Relaxed structures from a DFT study of the Σ7 (321)[-111] symmetric tilt grain boundary in fcc Cu

They can include metastable forms and reference structures, such as a clean host or a free molecule. Learned potentials proposed many of the starting structures, and made any amorphous part.

One form of the boundary (Cu48), relaxed in r2SCAN:
{"group": "P2_1", "cell": {"a": 4.379, "b": 23.443, "c": 5.654, "beta": 104.96}, "sites": [["Cu", "2a", 0.0285, 0.125, 0.0304], ["Cu", "2a", 0.0381, 0.979, 0.5327], ["Cu", "2a", 0.0497, 0.8286, 0.0265], ["Cu", "2a", 0.0946, 0.6623, 0.4042], ["Cu", "2a", 0.1048, 0.5206, 0.898], ["Cu", "2a", 0.1067, 0.3788, 0.3899], ["Cu", "2a", 0.1527, 0.7957, 0.4749], ["Cu", "2a", 0.1782, 0.2281, 0.9484], ["Cu", "2a", 0.1818, 0.9373, 0.9633], ["Cu", "2a", 0.1819, 0.0796, 0.4584], ["Cu", "2a", 0.2416, 0.7159, 0.8044], ["Cu", "2a", 0.242, 0.419, 0.8275], ["Cu", "2a", 0.2473, 0.5611, 0.3253], ["Cu", "2a", 0.2843, 0.2788, 0.3402], ["Cu", "2a", 0.3197, 0.8964, 0.3887], ["Cu", "2a", 0.3199, 0.04, 0.8914], ["Cu", "2a", 0.3273, 0.1789, 0.3841], ["Cu", "2a", 0.3785, 0.3215, 0.76], ["Cu", "2a", 0.3874, 0.6015, 0.755], ["Cu", "2a", 0.3883, 0.7333, 0.2497], ["Cu", "2a", 0.3928, 0.4597, 0.2537], ["Cu", "2a", 0.4604, 0.1398, 0.8232], ["Cu", "2a", 0.4659, 0.8575, 0.8195], ["Cu", "2a", 0.4674, 0.9989, 0.3174]]}

One form of the boundary (Cu50), relaxed in r2SCAN:
{"group": "P2_1", "cell": {"a": 4.379, "b": 24.392, "c": 5.654, "beta": 104.96}, "sites": [["Cu", "2a", 0, 0.2721, 0.2336], ["Cu", "2a", 0.0326, 0.5014, 0.7828], ["Cu", "2a", 0.0392, 0.368, 0.2772], ["Cu", "2a", 0.0418, 0.6373, 0.2788], ["Cu", "2a", 0.0947, 0.2309, 0.6537], ["Cu", "2a", 0.1063, 0.9636, 0.6493], ["Cu", "2a", 0.109, 0.8207, 0.1585], ["Cu", "2a", 0.1095, 0.0987, 0.1472], ["Cu", "2a", 0.1731, 0.4057, 0.7152], ["Cu", "2a", 0.1775, 0.6759, 0.7159], ["Cu", "2a", 0.1813, 0.5403, 0.2091], ["Cu", "2a", 0.2501, 0.0608, 0.5761], ["Cu", "2a", 0.251, 0.1967, 0.0746], ["Cu", "2a", 0.2586, 0.92, 0.0772], ["Cu", "2a", 0.3215, 0.5791, 0.639], ["Cu", "2a", 0.3245, 0.3158, 0.6437], ["Cu", "2a", 0.3254, 0.442, 0.1372], ["Cu", "2a", 0.3333, 0.7239, 0.1328], ["Cu", "2a", 0.382, 0.8839, 0.5114], ["Cu", "2a", 0.3939, 0.0204, 0.0051], ["Cu", "2a", 0.3974, 0.1591, 0.5049], ["Cu", "2a", 0.4362, 0.7563, 0.5806], ["Cu", "2a", 0.4657, 0.4813, 0.5667], ["Cu", "2a", 0.4663, 0.6196, 0.0689], ["Cu", "2a", 0.4713, 0.3324, 0.0886]]}

One form of the boundary (Cu50), relaxed in r2SCAN:
{"group": "P2_1", "cell": {"a": 4.379, "b": 24.392, "c": 5.654, "beta": 104.96}, "sites": [["Cu", "2a", 0.029, 0.6945, 0.4115], ["Cu", "2a", 0.0341, 0.9818, 0.4313], ["Cu", "2a", 0.0347, 0.8435, 0.9335], ["Cu", "2a", 0.0641, 0.1184, 0.9196], ["Cu", "2a", 0.1023, 0.5213, 0.9949], ["Cu", "2a", 0.1057, 0.3825, 0.4947], ["Cu", "2a", 0.1176, 0.246, 0.9884], ["Cu", "2a", 0.167, 0.086, 0.3672], ["Cu", "2a", 0.1751, 0.8041, 0.3629], ["Cu", "2a", 0.1759, 0.678, 0.8564], ["Cu", "2a", 0.1789, 0.9412, 0.8612], ["Cu", "2a", 0.241, 0.2822, 0.4226], ["Cu", "2a", 0.2486, 0.5588, 0.4253], ["Cu", "2a", 0.2495, 0.423, 0.9237], ["Cu", "2a", 0.3191, 0.9024, 0.2911], ["Cu", "2a", 0.3228, 0.038, 0.7842], ["Cu", "2a", 0.3274, 0.7679, 0.785], ["Cu", "2a", 0.3902, 0.4609, 0.3526], ["Cu", "2a", 0.3906, 0.1829, 0.3414], ["Cu", "2a", 0.3933, 0.3257, 0.8505], ["Cu", "2a", 0.405, 0.593, 0.8462], ["Cu", "2a", 0.4586, 0.9994, 0.2213], ["Cu", "2a", 0.4612, 0.7302, 0.223], ["Cu", "2a", 0.4678, 0.8636, 0.7174], ["Cu", "2a", 0.4998, 0.6342, 0.2664]]}

One form of the boundary (Cu98), relaxed in r2SCAN:
98
Lattice="10.322 3.8621 0 -2.0644 3.8621 0 0 0 24.0088" pbc="T T T"
Cu 1.053 3.415 0.355
Cu 7.259 3.489 0.426
Cu 5.198 4.878 0.826
Cu 1.063 0.963 0.874
Cu 5.187 2.321 1.345
Cu -1.003 2.374 1.4
Cu 3.112 3.687 1.732
Cu 9.332 3.776 1.812
Cu 1.055 5.026 2.282
Cu 7.27 5.123 2.329
Cu 1.042 2.615 2.809
Cu 5.147 6.545 2.841
Cu 5.178 4.073 3.092
Cu -0.947 4.018 3.37
Cu 3.099 5.241 3.722
Cu 9.337 5.402 3.85
Cu 3.123 2.818 4.034
Cu 7.271 6.787 4.06
Cu 7.431 4.374 5.089
Cu 1.068 1.843 5.189
Cu 5.289 3.202 5.216
Cu 1.135 4.318 5.154
Cu 5.237 5.65 5.193
Cu 7.194 6.759 6.33
Cu 3.083 2.796 6.357
Cu 9.273 5.38 6.488
Cu 3.04 5.215 6.66
Cu -1.013 3.999 6.989
Cu 5.1 4.07 7.324
Cu 7.133 2.677 7.541
Cu 0.977 2.596 7.561
Cu 3.048 1.142 8.1
Cu 7.199 5.112 8.06
Cu 9.259 3.769 8.561
Cu 3.034 3.666 8.657
Cu 5.112 2.3 9.043
Cu -1.073 2.365 8.962
Cu 0.991 0.951 9.498
Cu 5.125 4.865 9.574
Cu 0.977 3.399 10.024
Cu 7.186 3.476 9.958
Cu 3.051 2.007 10.494
Cu 7.201 5.96 10.452
Cu 9.258 4.566 10.949
Cu 3.055 4.534 10.991
Cu -1.073 3.152 11.427
Cu 5.128 3.17 11.402
Cu 0.986 1.756 11.932
Cu 5.132 5.7 11.9
Cu 0.998 4.236 12.43
Cu 7.205 4.31 12.359
Cu 3.059 2.847 12.83
Cu 7.195 6.761 12.878
Cu 3.071 5.404 13.349
Cu 9.26 5.351 13.404
Cu 5.146 4.038 13.737
Cu -1.074 3.948 13.816
Cu 0.988 2.602 14.334
Cu 7.203 2.698 14.286
Cu 3.111 1.18 14.846
Cu 7.215 5.109 14.813
Cu 3.08 3.651 15.097
Cu 9.205 3.706 15.374
Cu 5.158 2.483 15.726
Cu -1.079 2.322 15.854
Cu 5.135 4.907 16.038
Cu 0.987 0.938 16.064
Cu 0.827 3.35 17.093
Cu 3.02 2.075 17.197
Cu 7.123 3.406 17.158
Cu 2.969 4.522 17.221
Cu 7.19 5.882 17.193
Cu 1.063 0.966 18.334
Cu 5.174 4.929 18.361
Cu -1.015 2.344 18.493
Cu 5.218 2.509 18.665
Cu 9.271 3.726 18.994
Cu 3.158 3.655 19.328
Cu 1.125 5.048 19.545
Cu 7.28 5.128 19.566
Cu 1.059 2.613 20.064
Cu 5.21 6.582 20.105
Cu -1.001 3.955 20.565
Cu 5.223 4.059 20.662
Cu 3.145 5.424 21.047
Cu 9.331 5.359 20.966
Cu 7.267 6.773 21.502
Cu 3.133 2.859 21.578
Cu 1.072 4.249 21.962
Cu 7.28 4.325 22.029
Cu 1.057 1.764 22.456
Cu 5.206 5.717 22.498
Cu -1 3.159 22.953
Cu 5.202 3.191 22.995
Cu 3.13 4.554 23.406
Cu 9.33 4.572 23.431
Cu 3.125 2.024 23.904
Cu 7.272 5.968 23.936

One form of the boundary (Cu50), relaxed in r2SCAN:
{"group": "P2_1", "cell": {"a": 4.379, "b": 24.391, "c": 5.654, "beta": 104.96}, "sites": [["Cu", "2a", 0.0002, 0.2711, 0.2336], ["Cu", "2a", 0.0325, 0.0417, 0.7828], ["Cu", "2a", 0.0391, 0.1751, 0.2772], ["Cu", "2a", 0.0416, 0.9058, 0.2788], ["Cu", "2a", 0.0949, 0.3123, 0.6537], ["Cu", "2a", 0.1064, 0.5795, 0.6492], ["Cu", "2a", 0.109, 0.7224, 0.1585], ["Cu", "2a", 0.1096, 0.4444, 0.1472], ["Cu", "2a", 0.1731, 0.1374, 0.7152], ["Cu", "2a", 0.1774, 0.8672, 0.7159], ["Cu", "2a", 0.1812, 0.0028, 0.2091], ["Cu", "2a", 0.2502, 0.4823, 0.5761], ["Cu", "2a", 0.2512, 0.3464, 0.0745], ["Cu", "2a", 0.2586, 0.6231, 0.0772], ["Cu", "2a", 0.3213, 0.964, 0.639], ["Cu", "2a", 0.3245, 0.2273, 0.6438], ["Cu", "2a", 0.3253, 0.1011, 0.1373], ["Cu", "2a", 0.3332, 0.8192, 0.1329], ["Cu", "2a", 0.3821, 0.6592, 0.5114], ["Cu", "2a", 0.394, 0.5228, 0.0051], ["Cu", "2a", 0.3975, 0.384, 0.5049], ["Cu", "2a", 0.4361, 0.7868, 0.5807], ["Cu", "2a", 0.4656, 0.0618, 0.5667], ["Cu", "2a", 0.4661, 0.9235, 0.0689], ["Cu", "2a", 0.4713, 0.2107, 0.0886]]}

One form of the boundary (Cu202), relaxed in r2SCAN:
202
Lattice="10.322 3.8621 0 -4.1288 7.7243 0 0 0 24.7023" pbc="T T T"
Cu 7.269 3.441 0.353
Cu 1.071 3.479 0.421
Cu 5.223 7.299 0.423
Cu -0.978 7.338 0.467
Cu 5.193 4.842 0.83
Cu 1.081 1.007 0.889
Cu -0.971 4.873 0.923
Cu 3.162 8.673 0.852
Cu 5.2 2.325 1.344
Cu -0.967 2.374 1.35
Cu -3.035 6.225 1.394
Cu 3.166 6.196 1.407
Cu 3.114 3.721 1.822
Cu 9.325 3.723 1.811
Cu 7.282 7.603 1.81
Cu 1.087 7.588 1.852
Cu 7.266 5.156 2.143
Cu 5.237 8.938 2.34
Cu 3.158 1.246 2.357
Cu 1.098 5.111 2.375
Cu 3.135 10.282 2.715
Cu 1.065 2.682 2.9
Cu 5.211 6.505 2.907
Cu -0.989 6.55 2.943
Cu 5.173 4.013 3.133
Cu -0.963 4.075 3.242
Cu -3.033 7.931 3.231
Cu 3.176 7.897 3.227
Cu 9.373 5.358 3.708
Cu 3.17 5.299 3.825
Cu 1.103 9.181 3.801
Cu 7.284 9.191 3.775
Cu 3.123 2.846 4.184
Cu 1.107 6.733 4.201
Cu 7.295 6.763 4.17
Cu 5.204 10.585 4.169
Cu 7.283 4.288 4.3
Cu 1.288 4.36 5.25
Cu -0.769 8.222 5.262
Cu 5.444 8.269 5.278
Cu 1.104 1.781 5.376
Cu -0.895 3.184 5.411
Cu 5.211 3.261 5.391
Cu -0.944 5.648 5.379
Cu 5.294 5.689 5.368
Cu -2.975 7.057 5.41
Cu 3.265 7.097 5.414
Cu 3.162 9.586 5.379
Cu 7.206 4.261 6.507
Cu 3.066 2.808 6.564
Cu 1.035 6.691 6.561
Cu 7.228 6.739 6.599
Cu 5.142 10.557 6.598
Cu 3.064 5.249 6.923
Cu 1.008 9.14 6.938
Cu 7.181 9.155 6.984
Cu 9.292 5.336 7.064
Cu 5.078 3.992 7.644
Cu -1.072 4.067 7.56
Cu -3.139 7.921 7.57
Cu 3.058 7.867 7.583
Cu 0.978 2.679 7.843
Cu -1.089 6.541 7.807
Cu 5.109 6.485 7.839
Cu 3.036 10.247 8.058
Cu 3.056 1.235 8.417
Cu 0.993 5.099 8.409
Cu 5.131 8.915 8.436
Cu 7.159 5.145 8.643
Cu 3.012 3.699 8.939
Cu 0.973 7.568 8.916
Cu 9.214 3.702 8.959
Cu 7.172 7.584 8.963
Cu 5.097 2.301 9.423
Cu -1.067 2.357 9.419
Cu -3.14 6.204 9.372
Cu 3.064 6.166 9.364
Cu 0.977 0.994 9.889
Cu 5.088 4.821 9.945
Cu -1.076 4.86 9.861
Cu 3.056 8.651 9.932
Cu 0.969 3.462 10.345
Cu -1.086 7.321 10.302
Cu 5.118 7.275 10.345
Cu 7.162 3.421 10.42
Cu 3.035 2.069 10.832
Cu 0.995 5.929 10.809
Cu 5.119 9.763 10.842
Cu 7.172 5.923 10.931
Cu 9.233 4.537 11.345
Cu 3.028 4.552 11.334
Cu 0.985 8.402 11.317
Cu 7.175 8.401 11.328
Cu -1.086 3.168 11.795
Cu 5.102 3.163 11.806
Cu -3.146 7.03 11.775
Cu 3.061 7.011 11.789
Cu -1.082 5.648 12.201
Cu 0.97 1.806 12.283
Cu 5.095 5.641 12.319
Cu 3.055 9.501 12.294
Cu -1.076 8.145 12.704
Cu 7.172 4.249 12.819
Cu 0.97 4.288 12.774
Cu 5.122 8.107 12.772
Cu 3.031 2.914 13.204
Cu 1 6.744 13.181
Cu 5.112 10.579 13.24
Cu 7.164 6.713 13.274
Cu 9.229 5.362 13.745
Cu 7.16 9.212 13.701
Cu 0.993 9.262 13.695
Cu 3.027 5.391 13.758
Cu -1.089 3.983 14.161
Cu 5.106 3.998 14.203
Cu -3.132 7.863 14.162
Cu 3.079 7.866 14.174
Cu -1.073 6.431 14.495
Cu 0.957 2.649 14.691
Cu 5.095 6.476 14.726
Cu 3.035 10.341 14.708
Cu 3.058 1.304 15.066
Cu 7.182 5.036 15.294
Cu 0.982 5.081 15.258
Cu 5.128 8.905 15.252
Cu 1.02 7.573 15.484
Cu 3.018 3.69 15.578
Cu 9.226 3.655 15.582
Cu 7.156 7.511 15.593
Cu -1.091 2.396 16.126
Cu -3.18 6.228 16.059
Cu 5.09 2.405 16.152
Cu 3.023 6.288 16.176
Cu 0.989 1.001 16.52
Cu -1.102 4.823 16.521
Cu 3.07 8.74 16.536
Cu 5.086 4.854 16.552
Cu -1.09 7.299 16.652
Cu 0.749 3.317 17.629
Cu 6.962 3.364 17.613
Cu 4.905 7.226 17.601
Cu 3.031 2.001 17.73
Cu 0.9 5.897 17.719
Cu 7.137 5.938 17.73
Cu 0.982 8.325 17.742
Cu 5.09 9.805 17.727
Cu 2.928 4.489 17.765
Cu 9.169 4.529 17.761
Cu 7.088 8.403 17.762
Cu 1.051 1.03 18.949
Cu 5.159 4.896 18.912
Cu -1.013 7.325 18.858
Cu 3.127 8.778 18.915
Cu -1.035 4.847 18.95
Cu -0.987 2.432 19.336
Cu 5.185 2.446 19.289
Cu 3.129 6.337 19.274
Cu -3.099 6.25 19.415
Cu 3.135 3.719 19.934
Cu 9.332 3.665 19.921
Cu 7.266 7.519 19.912
Cu 1.116 7.594 19.995
Cu 7.282 5.045 20.158
Cu 1.084 5.101 20.19
Cu 5.215 8.908 20.194
Cu 3.157 1.339 20.409
Cu 1.062 2.671 20.788
Cu 5.2 6.487 20.76
Cu 3.137 10.351 20.768
Cu -0.966 6.441 20.994
Cu -0.979 4.002 21.315
Cu 5.22 4.019 21.267
Cu -3.021 7.885 21.31
Cu 3.182 7.888 21.291
Cu 3.129 5.421 21.715
Cu 9.333 5.383 21.723
Cu 7.26 9.229 21.77
Cu 1.096 9.286 21.774
Cu 7.269 6.726 22.212
Cu 5.216 10.592 22.24
Cu 3.137 2.936 22.283
Cu 1.105 6.766 22.297
Cu 1.076 4.312 22.697
Cu 7.279 4.266 22.653
Cu 5.224 8.124 22.697
Cu -0.969 8.166 22.771
Cu 1.074 1.824 23.193
Cu 5.199 5.658 23.16
Cu 3.158 9.518 23.183
Cu -0.978 5.664 23.282
Cu -0.982 3.185 23.679
Cu 5.208 3.184 23.668
Cu -3.04 7.049 23.696
Cu 3.165 7.034 23.685
Cu 3.132 4.576 24.141
Cu 9.339 4.556 24.126
Cu 7.279 8.419 24.146
Cu 1.091 8.423 24.157
Cu 3.138 2.086 24.646
Cu 7.276 5.938 24.552
Cu 5.223 9.781 24.634
Cu 1.099 5.945 24.67

The boundary's supercell (Cu200), relaxed in r2SCAN:
200
Lattice="8.2576 -3.8621 0 8.2576 7.7243 0 0 0 24.3917" pbc="T T T"
Cu 3.33 0.376 0.454
Cu 9.523 0.376 0.454
Cu 7.458 4.238 0.454
Cu 13.651 4.239 0.454
Cu 9.515 -2.112 0.889
Cu 7.451 1.75 0.888
Cu 13.644 1.75 0.889
Cu 11.58 5.612 0.889
Cu 7.46 -0.743 1.414
Cu 5.395 3.119 1.414
Cu 11.588 3.12 1.414
Cu 9.524 6.981 1.414
Cu 7.433 -3.181 1.95
Cu 5.37 0.681 1.947
Cu 11.563 0.682 1.949
Cu 9.498 4.544 1.949
Cu 5.404 -1.787 2.303
Cu 3.34 2.075 2.304
Cu 9.533 2.075 2.303
Cu 7.469 5.937 2.305
Cu 3.32 -0.514 2.831
Cu 9.513 -0.515 2.831
Cu 7.448 3.347 2.831
Cu 13.641 3.347 2.832
Cu 1.252 0.903 3.221
Cu 7.445 0.903 3.22
Cu 5.383 4.766 3.22
Cu 11.575 4.766 3.22
Cu 7.546 -1.498 4.063
Cu 5.481 2.365 4.065
Cu 11.675 2.365 4.066
Cu 9.611 6.228 4.065
Cu 5.331 -0.211 4.368
Cu 11.524 -0.211 4.37
Cu 9.461 3.651 4.368
Cu 15.653 3.65 4.371
Cu 3.35 1.215 4.501
Cu 9.542 1.216 4.5
Cu 7.481 5.077 4.501
Cu 13.673 5.078 4.5
Cu 9.207 -2.956 5.559
Cu 7.142 0.906 5.559
Cu 13.336 0.906 5.558
Cu 11.272 4.768 5.558
Cu 2.862 -0.561 5.949
Cu 9.056 -0.561 5.949
Cu 6.991 3.301 5.95
Cu 13.185 3.301 5.948
Cu 4.932 -1.698 6.556
Cu 2.867 2.163 6.557
Cu 9.061 2.164 6.556
Cu 6.996 6.025 6.557
Cu 6.995 -3.086 6.727
Cu 4.929 0.777 6.725
Cu 11.123 0.776 6.726
Cu 9.059 4.64 6.724
Cu 6.99 -0.678 7.396
Cu 4.926 3.184 7.396
Cu 11.119 3.183 7.395
Cu 9.054 7.045 7.396
Cu 9.036 -2.078 7.904
Cu 6.972 1.784 7.904
Cu 13.165 1.785 7.904
Cu 11.101 5.647 7.904
Cu 2.877 0.419 8.31
Cu 9.071 0.419 8.308
Cu 7.007 4.282 8.31
Cu 13.199 4.281 8.309
Cu 4.928 -0.912 8.84
Cu 11.121 -0.913 8.84
Cu 9.057 2.949 8.84
Cu 15.25 2.95 8.841
Cu 6.982 -2.324 9.274
Cu 4.918 1.537 9.274
Cu 11.111 1.537 9.273
Cu 9.047 5.4 9.274
Cu 0.807 0.15 9.785
Cu 7 0.15 9.785
Cu 4.936 4.012 9.785
Cu 11.128 4.012 9.784
Cu 2.864 -1.22 10.264
Cu 9.057 -1.22 10.264
Cu 6.993 2.642 10.264
Cu 13.186 2.641 10.264
Cu 2.867 1.267 10.71
Cu 9.061 1.266 10.71
Cu 6.995 5.129 10.711
Cu 13.188 5.129 10.71
Cu 4.929 -0.099 11.211
Cu 11.122 -0.098 11.21
Cu 9.057 3.764 11.211
Cu 15.251 3.764 11.211
Cu 6.999 -1.489 11.697
Cu 4.935 2.372 11.697
Cu 11.128 2.372 11.697
Cu 9.064 6.234 11.698
Cu 9.059 -2.884 12.163
Cu 6.995 0.978 12.163
Cu 13.188 0.978 12.163
Cu 11.123 4.84 12.162
Cu 13.185 3.486 12.65
Cu 2.864 -0.376 12.65
Cu 9.057 -0.376 12.65
Cu 6.993 3.487 12.65
Cu 4.936 -1.75 13.084
Cu 2.871 2.112 13.085
Cu 9.065 2.112 13.084
Cu 7 5.974 13.085
Cu 6.991 -3.119 13.61
Cu 4.927 0.742 13.61
Cu 11.12 0.743 13.61
Cu 9.055 4.605 13.61
Cu 7.018 -0.682 14.145
Cu 4.952 3.18 14.145
Cu 11.145 3.181 14.143
Cu 9.082 7.043 14.145
Cu 9.047 -2.075 14.5
Cu 6.983 1.787 14.499
Cu 13.175 1.787 14.5
Cu 11.111 5.649 14.499
Cu 2.874 0.515 15.028
Cu 9.067 0.515 15.027
Cu 7.002 4.377 15.027
Cu 13.195 4.376 15.027
Cu 4.94 -0.904 15.415
Cu 11.132 -0.903 15.416
Cu 9.07 2.959 15.416
Cu 15.263 2.959 15.416
Cu 6.904 -2.365 16.261
Cu 4.841 1.497 16.262
Cu 11.034 1.497 16.261
Cu 8.97 5.36 16.259
Cu 0.863 0.212 16.567
Cu 7.054 0.211 16.564
Cu 4.991 4.073 16.566
Cu 11.184 4.074 16.563
Cu 2.843 -1.216 16.696
Cu 9.035 -1.215 16.697
Cu 6.973 2.647 16.696
Cu 13.165 2.647 16.696
Cu 5.243 -0.905 17.754
Cu 3.179 2.956 17.754
Cu 9.373 2.957 17.755
Cu 7.308 6.819 17.755
Cu 3.33 0.561 18.144
Cu 9.524 0.561 18.145
Cu 7.46 4.423 18.145
Cu 13.653 4.423 18.145
Cu 9.52 -2.163 18.753
Cu 7.454 1.698 18.752
Cu 13.648 1.699 18.753
Cu 11.583 5.561 18.752
Cu 7.457 -0.777 18.919
Cu 5.393 3.086 18.921
Cu 11.586 3.086 18.921
Cu 9.521 6.948 18.923
Cu 7.461 -3.183 19.592
Cu 5.396 0.679 19.59
Cu 11.59 0.678 19.592
Cu 9.525 4.541 19.592
Cu 5.414 -1.785 20.1
Cu 3.35 2.077 20.1
Cu 9.543 2.078 20.1
Cu 7.479 5.94 20.1
Cu 3.316 -0.419 20.505
Cu 9.509 -0.42 20.506
Cu 7.444 3.443 20.504
Cu 13.638 3.443 20.506
Cu 1.265 0.912 21.036
Cu 7.458 0.913 21.036
Cu 5.395 4.775 21.036
Cu 11.587 4.774 21.036
Cu 7.468 -1.538 21.47
Cu 5.404 2.325 21.469
Cu 11.597 2.325 21.469
Cu 9.533 6.186 21.47
Cu 11.58 -0.15 21.981
Cu 5.387 -0.15 21.98
Cu 9.515 3.712 21.981
Cu 15.708 3.712 21.981
Cu 3.329 1.221 22.46
Cu 9.522 1.22 22.46
Cu 7.458 5.082 22.459
Cu 13.651 5.082 22.46
Cu 3.327 -1.267 22.906
Cu 9.52 -1.267 22.907
Cu 7.454 2.596 22.905
Cu 13.648 2.596 22.906
Cu 1.264 0.098 23.406
Cu 7.458 0.098 23.407
Cu 5.393 3.96 23.406
Cu 11.586 3.961 23.406
Cu 7.451 -2.372 23.894
Cu 5.387 1.49 23.892
Cu 11.58 1.49 23.893
Cu 9.516 5.352 23.893
Cu 5.392 -0.978 24.358
Cu 3.328 2.884 24.358
Cu 9.52 2.884 24.359
Cu 7.456 6.746 24.359

The boundary's supercell (Cu202), relaxed in r2SCAN:
202
Lattice="8.2576 -3.8621 0 8.2576 7.7243 0 0 0 24.3917" pbc="T T T"
Cu 5.31 -0.954 0.014
Cu 7.372 6.782 0.011
Cu 9.425 0.369 0.416
Cu 3.239 0.385 0.475
Cu 7.376 4.258 0.512
Cu 13.586 4.293 0.469
Cu 9.435 -2.099 0.899
Cu 7.353 1.755 0.905
Cu 13.555 1.78 0.921
Cu 11.502 5.654 0.907
Cu 11.501 3.205 1.237
Cu 7.39 -0.724 1.429
Cu 5.332 3.118 1.446
Cu 9.454 7.001 1.452
Cu 11.494 0.596 1.785
Cu 7.381 -3.138 1.99
Cu 5.276 0.7 1.985
Cu 9.437 4.557 1.987
Cu 9.422 2.058 2.21
Cu 5.342 -1.747 2.322
Cu 3.262 2.083 2.293
Cu 7.413 5.96 2.326
Cu 9.457 -0.502 2.832
Cu 13.63 3.391 2.806
Cu 3.255 -0.501 2.875
Cu 7.402 3.33 2.875
Cu 1.198 0.921 3.242
Cu 7.339 0.891 3.227
Cu 5.333 4.76 3.23
Cu 11.545 4.783 3.226
Cu 11.554 2.305 3.369
Cu 7.564 -1.455 4.209
Cu 5.461 2.406 4.197
Cu 9.618 6.249 4.199
Cu 5.287 -0.182 4.411
Cu 11.483 -0.107 4.417
Cu 9.41 1.266 4.437
Cu 9.5 3.683 4.382
Cu 15.655 3.67 4.413
Cu 3.307 1.286 4.481
Cu 7.473 5.077 4.487
Cu 13.674 5.097 4.474
Cu 1.036 0.894 5.586
Cu 7.204 0.852 5.582
Cu 11.347 2.296 5.552
Cu 5.167 4.744 5.608
Cu 11.379 4.772 5.615
Cu 7.144 3.267 5.948
Cu 3.018 -0.545 5.951
Cu 9.228 -0.546 5.974
Cu 13.422 3.373 6.043
Cu 5.081 -1.73 6.571
Cu 3 2.072 6.62
Cu 9.183 2.066 6.64
Cu 7.156 5.982 6.58
Cu 7.154 -3.108 6.803
Cu 5.055 0.724 6.795
Cu 9.19 4.575 6.778
Cu 11.247 0.57 7.067
Cu 7.139 -0.713 7.419
Cu 5.079 3.124 7.416
Cu 9.205 7.012 7.404
Cu 11.236 3.227 7.637
Cu 9.174 -2.102 7.942
Cu 7.099 1.746 7.924
Cu 13.286 1.777 7.927
Cu 11.238 5.654 7.94
Cu 7.126 4.25 8.316
Cu 2.998 0.373 8.37
Cu 9.171 0.363 8.413
Cu 13.338 4.292 8.375
Cu 5.059 -0.945 8.846
Cu 11.238 -1 8.944
Cu 9.155 2.907 8.904
Cu 15.375 2.931 8.852
Cu 7.115 -2.341 9.318
Cu 5.038 1.5 9.288
Cu 9.165 5.369 9.283
Cu 11.222 1.504 9.391
Cu 0.917 0.119 9.812
Cu 7.112 0.118 9.807
Cu 5.044 3.996 9.78
Cu 11.233 4.018 9.886
Cu 2.965 -1.253 10.298
Cu 9.162 -1.261 10.335
Cu 7.097 2.623 10.263
Cu 13.294 2.643 10.272
Cu 7.1 5.12 10.7
Cu 13.298 5.113 10.745
Cu 2.968 1.215 10.772
Cu 9.162 1.236 10.767
Cu 5.029 -0.151 11.17
Cu 9.152 3.746 11.234
Cu 15.349 3.746 11.234
Cu 11.219 -0.13 11.274
Cu 7.093 -1.511 11.743
Cu 5.034 2.357 11.651
Cu 11.225 2.36 11.747
Cu 9.146 6.205 11.714
Cu 7.1 0.957 12.135
Cu 13.28 1.001 12.123
Cu 9.143 -2.92 12.207
Cu 11.205 4.816 12.21
Cu 7.091 3.493 12.611
Cu 2.929 -0.431 12.665
Cu 9.14 -0.396 12.708
Cu 13.276 3.478 12.67
Cu 5.014 -1.792 13.103
Cu 2.961 2.082 13.117
Cu 9.163 2.107 13.101
Cu 7.08 5.961 13.095
Cu 5.014 0.658 13.433
Cu 7.061 -3.139 13.648
Cu 11.183 0.744 13.642
Cu 9.125 4.586 13.625
Cu 5.021 3.266 13.981
Cu 7.078 -0.695 14.183
Cu 11.239 3.162 14.181
Cu 9.135 7 14.186
Cu 7.093 1.804 14.406
Cu 9.102 -2.098 14.522
Cu 13.253 1.779 14.489
Cu 11.174 5.609 14.517
Cu 2.885 0.471 15.002
Cu 7.058 4.364 15.028
Cu 9.113 0.532 15.071
Cu 13.26 4.363 15.071
Cu 4.97 -0.921 15.422
Cu 11.182 -0.898 15.426
Cu 15.317 2.941 15.437
Cu 9.176 2.971 15.423
Cu 4.961 1.557 15.565
Cu 6.897 -2.387 16.394
Cu 11.054 1.456 16.393
Cu 8.952 5.317 16.405
Cu 0.86 0.192 16.609
Cu 7.015 0.179 16.578
Cu 7.106 2.596 16.633
Cu 5.033 3.97 16.613
Cu 11.228 4.044 16.606
Cu 2.842 -1.235 16.67
Cu 9.043 -1.215 16.683
Cu 13.208 2.576 16.677
Cu 5.168 1.566 17.748
Cu 5.136 -0.91 17.81
Cu 11.348 -0.882 17.804
Cu 9.311 3.01 17.778
Cu 15.479 2.968 17.782
Cu 9.371 0.595 18.144
Cu 13.498 4.407 18.147
Cu 3.093 0.489 18.239
Cu 7.288 4.409 18.17
Cu 9.359 -2.12 18.776
Cu 7.332 1.796 18.836
Cu 13.515 1.79 18.816
Cu 11.434 5.592 18.767
Cu 7.326 -0.713 18.974
Cu 11.461 3.138 18.991
Cu 9.362 6.971 18.999
Cu 5.269 3.292 19.262
Cu 7.311 -3.15 19.6
Cu 11.436 0.738 19.611
Cu 9.376 4.575 19.615
Cu 5.279 0.635 19.833
Cu 5.277 -1.792 20.136
Cu 3.229 2.085 20.123
Cu 9.417 2.116 20.12
Cu 7.342 5.964 20.138
Cu 9.389 -0.388 20.512
Cu 3.177 -0.43 20.57
Cu 7.344 3.499 20.609
Cu 13.518 3.489 20.566
Cu 1.14 0.931 21.048
Cu 11.456 4.807 21.042
Cu 7.36 0.956 21.1
Cu 5.277 4.862 21.14
Cu 7.351 -1.507 21.478
Cu 11.477 2.362 21.484
Cu 9.401 6.203 21.514
Cu 5.293 2.358 21.587
Cu 11.472 -0.134 21.975
Cu 9.404 3.744 22.002
Cu 15.599 3.743 22.008
Cu 5.283 -0.156 22.082
Cu 3.222 1.219 22.468
Cu 9.418 1.239 22.459
Cu 7.354 5.123 22.531
Cu 13.55 5.115 22.494
Cu 3.217 -1.25 22.941
Cu 9.416 -1.258 22.896
Cu 7.354 2.626 22.963
Cu 13.548 2.647 22.967
Cu 1.166 0.116 23.43
Cu 7.363 0.116 23.43
Cu 11.486 4.014 23.366
Cu 5.296 3.992 23.47
Cu 11.482 1.505 23.847
Cu 7.369 -2.343 23.909
Cu 5.291 1.502 23.943
Cu 9.422 5.374 23.938
Cu 3.235 2.861 24.319
Cu 9.415 2.905 24.331
